Relaxed crystal structures

KPb4V3O12 (P63), relaxed in r2SCAN+U:
{"group": "P6_3", "cell": {"a": 10.123, "c": 7.439}, "sites": [["K", "2b", "1/3", "2/3", 0.5157], ["Pb", "2b", "1/3", "2/3", 0.0241], ["Pb", "6c", 0.252, -0.0017, 0.25], ["V", "6c", 0.3893, 0.3761, 0.2465], ["O", "6c", 0.2895, 0.473, 0.2338], ["O", "6c", 0.5849, 0.4982, 0.2548], ["O", "6c", 0.3444, 0.2567, 0.0681], ["O", "6c", 0.335, 0.2596, 0.4291]]}

KHf2V3O12 (R-3c), relaxed in r2SCAN+U:
{"group": "R-3c", "cell": {"a": 9.239, "c": 24.472}, "sites": [["K", "6b", 0, 0, 0], ["Hf", "12c", 0, 0, 0.1461], ["V", "18e", 0.2856, 0, 0.25], ["O", "36f", 0.1643, -0.0342, 0.1937], ["O", "36f", 0.1882, 0.1622, 0.0935]]}

CsHf2V3O12 (R-3c), relaxed in r2SCAN+U:
{"group": "R-3c", "cell": {"a": 9.064, "c": 25.792}, "sites": [["Cs", "6b", 0, 0, 0], ["Hf", "12c", 0, 0, 0.1511], ["V", "18e", 0.2809, 0, 0.25], ["O", "36f", 0.1451, -0.0627, 0.1985], ["O", "36f", 0.1942, 0.1665, 0.1025]]}

CsTi2V3O12 (R-3c), relaxed in r2SCAN+U:
{"group": "R-3c", "cell": {"a": 8.746, "c": 25.081}, "sites": [["Cs", "6b", 0, 0, 0], ["Ti", "12c", 0, 0, 0.1507], ["V", "18e", 0.2762, 0, 0.25], ["O", "36f", 0.1346, -0.0696, 0.1973], ["O", "36f", 0.1932, 0.1611, 0.1045]]}

CsRbTi4V6O24 (R-3), relaxed in r2SCAN+U:
{"group": "R-3", "cell": {"a": 8.761, "c": 24.765}, "sites": [["Cs", "3a", 0, 0, 0], ["Rb", "3b", 0, 0, 0.5], ["Ti", "6c", 0, 0, 0.1507], ["Ti", "6c", 0, 0, 0.3517], ["V", "18f", 0.2775, -0.0001, 0.2494], ["O", "18f", 0.1291, -0.0768, 0.198], ["O", "18f", -0.0506, 0.1492, 0.3057], ["O", "18f", 0.2004, 0.1492, 0.1051], ["O", "18f", 0.1712, 0.1824, 0.4001]]}

RbTi2V3O12 (R-3c), relaxed in r2SCAN+U:
{"group": "R-3c", "cell": {"a": 8.853, "c": 24.422}, "sites": [["Rb", "6b", 0, 0, 0], ["Ti", "12c", 0, 0, 0.1481], ["V", "18e", 0.2787, 0, 0.25], ["O", "36f", 0.144, -0.0563, 0.1948], ["O", "36f", 0.19, 0.1587, 0.1003]]}

CsKTi4V6O24 (R-3), relaxed in r2SCAN+U:
{"group": "R-3", "cell": {"a": 8.756, "c": 24.507}, "sites": [["Cs", "3a", 0, 0, 0], ["K", "3b", 0, 0, 0.5], ["Ti", "6c", 0, 0, 0.1504], ["Ti", "6c", 0, 0, 0.3532], ["V", "18f", 0.2781, -0.0009, 0.2491], ["O", "18f", 0.1268, -0.0797, 0.198], ["O", "18f", -0.0389, 0.158, 0.3075], ["O", "18f", 0.2039, 0.1439, 0.1048], ["O", "18f", 0.1754, 0.1765, 0.4031]]}

BaTi4V6O24 (R-3), relaxed in r2SCAN+U:
{"group": "R-3", "cell": {"a": 8.773, "c": 24.029}, "sites": [["Ba", "3b", 0, 0, 0.5], ["Ti", "6c", 0, 0, 0.1455], ["Ti", "6c", 0, 0, 0.353], ["V", "18f", 0.2812, 0.0009, 0.2495], ["O", "18f", 0.1328, -0.0753, 0.1969], ["O", "18f", -0.0213, 0.1683, 0.3098], ["O", "18f", 0.2068, 0.1361, 0.1029], ["O", "18f", 0.18, 0.17, 0.4074]]}

CsTlTi4V6O24 (R-3), relaxed in r2SCAN+U:
{"group": "R-3", "cell": {"a": 8.769, "c": 24.684}, "sites": [["Cs", "3a", 0, 0, 0], ["Tl", "3b", 0, 0, 0.5], ["Ti", "6c", 0, 0, 0.1505], ["Ti", "6c", 0, 0, 0.3519], ["V", "18f", 0.2777, -0.0004, 0.2492], ["O", "18f", 0.1285, -0.0771, 0.198], ["O", "18f", -0.0474, 0.1516, 0.3061], ["O", "18f", 0.2012, 0.1479, 0.105], ["O", "18f", 0.1719, 0.1809, 0.4008]]}

CsTlTi4V6O24 (R-3), relaxed in HSE06:
{"group": "R-3", "cell": {"a": 8.791, "c": 24.551}, "sites": [["Cs", "3a", 0, 0, 0], ["Tl", "3b", 0, 0, 0.5], ["Ti", "6c", 0, 0, 0.1492], ["Ti", "6c", 0, 0, 0.3514], ["V", "18f", 0.2779, -0.0009, 0.2496], ["O", "18f", 0.137, -0.065, 0.197], ["O", "18f", -0.0526, 0.147, 0.3048], ["O", "18f", 0.1955, 0.1565, 0.1037], ["O", "18f", 0.1639, 0.1871, 0.3993]]}

CsTlTi4V6O24 (P21), relaxed in r2SCAN+U:
{"group": "P2_1", "cell": {"a": 10.379, "b": 10.382, "c": 10.383, "beta": 89.79}, "sites": [["Cs", "2a", 0.0759, 0.074, 0.8241], ["Tl", "2a", 0.5775, 0.4207, 0.6706], ["Ti", "2a", 0.5858, 0.5866, 0.3368], ["Ti", "2a", 0.0874, 0.912, 0.1629], ["Ti", "2a", 0.8613, 0.8596, 0.6109], ["Ti", "2a", 0.3624, 0.6368, 0.8875], ["V", "2a", 0.6221, 0.4493, 0.0228], ["V", "2a", 0.2745, 0.6233, 0.2029], ["V", "2a", 0.4519, 0.274, 0.3751], ["V", "2a", 0.1265, 0.0447, 0.4747], ["V", "2a", 0.7733, 0.8754, 0.2989], ["V", "2a", 0.9523, 0.2253, 0.1266], ["O", "2a", 0.6385, 0.5014, 0.1788], ["O", "2a", 0.4297, 0.6481, 0.2539], ["O", "2a", 0.5006, 0.4308, 0.3963], ["O", "2a", 0.1506, 0.9955, 0.3185], ["O", "2a", 0.9302, 0.8581, 0.2492], ["O", "2a", 0.0034, 0.0696, 0.1074], ["O", "2a", 0.7654, 0.4668, 0.9426], ["O", "2a", 0.1888, 0.7629, 0.2206], ["O", "2a", 0.4708, 0.1922, 0.5168], ["O", "2a", 0.2668, 0.0264, 0.5594], ["O", "2a", 0.6926, 0.7326, 0.2801], ["O", "2a", 0.9712, 0.3087, 0.9853], ["O", "2a", 0.5807, 0.2911, 0.0202], ["O", "2a", 0.2721, 0.5818, 0.0445], ["O", "2a", 0.2941, 0.2681, 0.3332], ["O", "2a", 0.0852, 0.203, 0.4803], ["O", "2a", 0.7683, 0.9158, 0.4572], ["O", "2a", 0.7934, 0.2291, 0.1662], ["O", "2a", 0.5098, 0.5365, 0.9419], ["O", "2a", 0.1986, 0.5071, 0.2905], ["O", "2a", 0.5406, 0.1969, 0.2607], ["O", "2a", 0.0095, 0.9568, 0.5491], ["O", "2a", 0.6953, 0.9898, 0.2117], ["O", "2a", 0.039, 0.302, 0.2424]]}
